Relaxed structures: Fm-3m KF(100) on I4/mmm Ca4Sb2O(001)

8 cells of KF(100) on 5 of Ca4Sb2O(001), with [010] along [2-10]; the film is strained by −0.9% and −0.9% in the plane and +0.6% along its normal. The learned potential PET-MAD placed the film on the substrate, for up to three pairs of terminations. DFT then relaxed up to 6 Å on each side of the interface, with the rest of the substrate held and the rest of the film rigid, and the same atoms of each slab alone.

The interface (60 Ca, 56 F, 56 K, 15 O and 30 Sb atoms), relaxed in r2SCAN+rVV10:
217
Lattice="4.679 9.358 0 -9.358 4.679 0 0 0 53.76" pbc="T T F"
Ca 0 0 6.614
Ca -4.679 4.679 6.614
Ca 0 4.679 6.614
Ca -4.679 9.357 6.614
Ca 0 9.357 6.614
Sb -2.343 2.341 6.85
Sb -7.022 7.02 6.85
Sb -2.343 7.02 6.85
Sb 2.336 7.02 6.85
Sb -2.343 11.699 6.85
Ca -4.678 2.338 9.141
Ca 0.001 2.338 9.141
Ca -7.02 4.676 9.14
O -4.679 4.677 9.083
Ca -2.341 4.676 9.14
O 0 4.677 9.083
Ca 2.338 4.676 9.14
Ca -4.678 7.017 9.141
Ca 0.001 7.017 9.141
O -4.679 9.356 9.083
Ca -2.341 9.355 9.14
O 0 9.356 9.083
Ca 2.338 9.355 9.14
O 4.679 9.356 9.083
Ca -4.678 11.696 9.141
Sb -2.34 2.34 11.407
Sb -7.018 7.019 11.407
Sb -2.339 7.019 11.407
Sb 2.34 7.019 11.407
Sb -2.34 11.697 11.407
Ca 0 0 11.829
Ca -4.679 4.679 11.829
Ca 0 4.679 11.829
Ca -4.679 9.358 11.829
Ca 0 9.358 11.829
Ca -2.34 2.34 14.584
Ca -7.018 7.019 14.584
Ca -2.339 7.019 14.584
Ca 2.34 7.019 14.584
Ca -2.34 11.697 14.584
Sb 0 0 15.006
Sb -4.679 4.679 15.006
Sb 0 4.679 15.006
Sb -4.679 9.358 15.006
Sb 0 9.358 15.006
Ca -4.679 2.339 17.27
O -2.34 2.34 17.27
Ca 0 2.34 17.27
Ca -7.018 4.679 17.27
Ca -2.34 4.679 17.27
Ca 2.339 4.679 17.27
O -7.018 7.019 17.27
Ca -4.679 7.019 17.27
O -2.339 7.019 17.27
Ca 0 7.018 17.27
O 2.34 7.019 17.27
Ca -2.34 9.358 17.27
Ca 2.339 9.358 17.27
Ca -4.679 11.697 17.27
O -2.34 11.697 17.27
Sb 0 0 19.534
Sb -4.679 4.679 19.534
Sb 0 4.679 19.534
Sb -4.679 9.358 19.534
Sb 0 9.358 19.534
Ca -2.34 2.34 19.956
Ca -7.018 7.019 19.956
Ca -2.339 7.019 19.956
Ca 2.34 7.019 19.956
Ca -2.34 11.697 19.956
Ca 0 0 22.71
Ca -4.679 4.679 22.71
Ca 0 4.679 22.71
Ca -4.679 9.358 22.71
Ca 0 9.358 22.71
Sb -2.34 2.34 23.132
Sb -7.018 7.019 23.132
Sb -2.339 7.019 23.132
Sb 2.34 7.019 23.132
Sb -2.34 11.697 23.132
O -9.349 4.689 25.34
O -4.686 4.668 25.333
O -0.01 4.687 25.333
O 0.011 9.349 25.34
Ca 0.008 2.348 25.36
Ca -7.017 4.679 25.423
Ca -2.347 4.686 25.36
Ca 2.302 4.683 25.395
Ca -4.683 6.98 25.396
Ca 0 7.018 25.423
Ca 2.348 9.35 25.361
Ca -2.301 9.353 25.397
Ca -4.673 11.735 25.397
Ca -0.007 11.69 25.361
O -4.678 9.358 25.462
Sb -2.338 2.34 27.516
Sb -7.001 7.033 27.718
Sb -2.353 7.033 27.72
Sb 2.355 7.001 27.718
Sb -2.354 11.683 27.72
Ca -4.679 9.357 27.772
Ca -0.018 0.169 28.142
Ca -0.168 4.656 28.15
Ca 0.172 9.377 28.144
Ca -4.655 4.507 28.151
F -0.113 0.71 30.345
F 0.724 9.475 30.344
F -4.552 3.958 30.351
F -0.706 4.557 30.353
K -2.329 2.33 30.807
K -7.011 4.673 30.992
K 0.018 7.016 30.992
K 1.442 3.31 31.077
K -3.298 6.098 31.08
K 3.332 7.92 31.075
K -1.415 10.717 31.078
K -4.66 9.346 31.348
F 2.268 5.665 31.488
F -5.66 6.919 31.487
F -2.231 8.355 31.49
F -3.671 11.779 31.491
F -2.321 2.334 33.578
K 0.009 1.093 33.824
F 1.147 3.39 33.836
K -4.652 3.576 33.82
F -7.002 4.672 33.812
K -1.078 4.665 33.819
F -3.377 5.801 33.835
F 0.02 7.013 33.812
F 3.414 8.224 33.835
K 1.117 9.363 33.824
F -1.109 10.636 33.835
K 2.338 5.796 33.941
K -5.784 6.99 33.941
K -2.298 8.229 33.943
F -4.66 9.35 33.947
K -3.538 11.712 33.943
F 0.019 1.162 36.515
K -2.32 2.332 36.515
F -4.659 3.502 36.515
K 1.189 3.502 36.515
K -6.999 4.672 36.515
F -1.15 4.672 36.515
K -3.49 5.841 36.515
F 2.359 5.841 36.515
F -5.829 7.011 36.515
K 0.019 7.011 36.515
F -2.32 8.181 36.515
K 3.529 8.181 36.515
K -4.659 9.351 36.515
F 1.189 9.351 36.515
K -1.15 10.521 36.515
F -3.49 11.69 36.515
K 0.019 1.162 39.168
F -2.32 2.332 39.168
K -4.659 3.502 39.168
F 1.189 3.502 39.168
F -6.999 4.672 39.168
K -1.15 4.672 39.168
F -3.49 5.841 39.168
K 2.359 5.841 39.168
K -5.829 7.011 39.168
F 0.019 7.011 39.168
K -2.32 8.181 39.168
F 3.529 8.181 39.168
F -4.659 9.351 39.168
K 1.189 9.351 39.168
F -1.15 10.521 39.168
K -3.49 11.69 39.168
F 0.019 1.162 41.821
K -2.32 2.332 41.821
F -4.659 3.502 41.821
K 1.189 3.502 41.821
K -6.999 4.672 41.821
F -1.15 4.672 41.821
K -3.49 5.841 41.821
F 2.359 5.841 41.821
F -5.829 7.011 41.821
K 0.019 7.011 41.821
F -2.32 8.181 41.821
K 3.529 8.181 41.821
K -4.659 9.351 41.821
F 1.189 9.351 41.821
K -1.15 10.521 41.821
F -3.49 11.69 41.821
K 0.029 1.17 44.475
F -2.317 2.338 44.487
K -4.651 3.51 44.475
F 1.192 3.508 44.487
F -6.996 4.678 44.487
K -1.141 4.679 44.475
F -3.487 5.847 44.487
K 2.368 5.849 44.475
K -5.82 7.019 44.475
F 0.023 7.017 44.487
K -2.311 8.189 44.475
F 3.532 8.187 44.487
F -4.656 9.357 44.487
K 1.198 9.358 44.475
F -1.147 10.526 44.487
K -3.481 11.698 44.475
F 0.018 1.163 47.109
K -2.32 2.333 47.131
F -4.66 3.502 47.109
K 1.189 3.502 47.131
K -6.999 4.672 47.131
F -1.151 4.672 47.109
K -3.49 5.842 47.131
F 2.358 5.842 47.109
F -5.83 7.011 47.109
K 0.02 7.012 47.131
F -2.321 8.181 47.109
K 3.529 8.181 47.131
K -4.659 9.351 47.131
F 1.188 9.351 47.109
K -1.15 10.521 47.131
F -3.491 11.69 47.109

The strained slab of Fm-3m KF(100) alone (56 F and 56 K atoms), relaxed in r2SCAN+rVV10:
112
Lattice="4.679 9.358 0 -9.358 4.679 0 0 0 30.24" pbc="T T F"
F 0.021 1.16 7.174
K -2.318 2.33 7.157
F -4.658 3.499 7.174
K 1.191 3.499 7.157
K -6.997 4.669 7.157
F -1.149 4.669 7.174
K -3.488 5.839 7.157
F 2.36 5.839 7.174
F -5.828 7.009 7.174
K 0.021 7.009 7.157
F -2.319 8.178 7.174
K 3.53 8.178 7.157
K -4.658 9.348 7.157
F 1.19 9.348 7.174
K -1.148 10.518 7.157
F -3.488 11.688 7.174
K 0.021 1.16 9.815
F -2.319 2.33 9.807
K -4.658 3.499 9.815
F 1.19 3.5 9.807
F -6.998 4.669 9.807
K -1.148 4.669 9.815
F -3.489 5.839 9.807
K 2.361 5.839 9.815
K -5.827 7.008 9.815
F 0.021 7.009 9.807
K -2.318 8.178 9.815
F 3.53 8.179 9.807
F -4.658 9.348 9.807
K 1.191 9.348 9.815
F -1.149 10.518 9.807
K -3.488 11.688 9.815
F 0.022 1.159 12.467
K -2.318 2.329 12.467
F -4.657 3.499 12.467
K 1.191 3.499 12.467
K -6.997 4.669 12.467
F -1.148 4.669 12.467
K -3.488 5.838 12.467
F 2.361 5.838 12.467
F -5.827 7.008 12.467
K 0.021 7.008 12.467
F -2.318 8.178 12.467
K 3.531 8.178 12.467
K -4.657 9.348 12.467
F 1.191 9.348 12.467
K -1.148 10.517 12.467
F -3.488 11.687 12.467
K 0.022 1.159 15.12
F -2.318 2.329 15.12
K -4.657 3.499 15.12
F 1.191 3.499 15.12
F -6.997 4.669 15.12
K -1.148 4.669 15.12
F -3.488 5.838 15.12
K 2.361 5.838 15.12
K -5.827 7.008 15.12
F 0.021 7.008 15.12
K -2.318 8.178 15.12
F 3.531 8.178 15.12
F -4.657 9.348 15.12
K 1.191 9.348 15.12
F -1.148 10.517 15.12
K -3.488 11.687 15.12
F 0.022 1.159 17.773
K -2.318 2.329 17.773
F -4.657 3.499 17.773
K 1.191 3.499 17.773
K -6.997 4.669 17.773
F -1.148 4.669 17.773
K -3.488 5.838 17.773
F 2.361 5.838 17.773
F -5.827 7.008 17.773
K 0.021 7.008 17.773
F -2.318 8.178 17.773
K 3.531 8.178 17.773
K -4.657 9.348 17.773
F 1.191 9.348 17.773
K -1.148 10.517 17.773
F -3.488 11.687 17.773
K 0.031 1.167 20.427
F -2.315 2.335 20.439
K -4.649 3.507 20.427
F 1.194 3.505 20.439
F -6.994 4.674 20.439
K -1.139 4.676 20.427
F -3.485 5.844 20.439
K 2.37 5.846 20.427
K -5.818 7.016 20.427
F 0.025 7.014 20.439
K -2.309 8.186 20.427
F 3.534 8.184 20.439
F -4.654 9.353 20.439
K 1.2 9.355 20.427
F -1.145 10.523 20.439
K -3.479 11.695 20.427
F 0.02 1.159 23.061
K -2.318 2.33 23.084
F -4.659 3.499 23.061
K 1.191 3.499 23.084
K -6.997 4.669 23.084
F -1.149 4.669 23.061
K -3.488 5.839 23.084
F 2.36 5.838 23.061
F -5.828 7.008 23.061
K 0.022 7.009 23.084
F -2.319 8.178 23.061
K 3.531 8.178 23.084
K -4.657 9.348 23.084
F 1.19 9.348 23.061
K -1.148 10.518 23.084
F -3.489 11.687 23.061
